Relaxed crystal structures

Na2ZnSiTe4 (I-42m), relaxed in r2SCAN:
{"group": "I-42m", "cell": {"a": 8.212, "c": 6.807}, "sites": [["Na", "4c", 0, 0.5, 0], ["Zn", "2a", 0, 0, 0], ["Si", "2b", 0, 0, 0.5], ["Te", "8i", 0.1704, 0.1704, 0.2669]]}

Na2ZnSiTe4 (I-4), relaxed in r2SCAN:
{"group": "I-4", "cell": {"a": 7.163, "c": 10.242}, "sites": [["Na", "2a", 0, 0, 0], ["Na", "2c", 0, 0.5, 0.25], ["Zn", "2d", 0, 0.5, 0.75], ["Si", "2b", 0, 0, 0.5], ["Te", "8g", 0.3127, 0.2654, 0.1285]]}
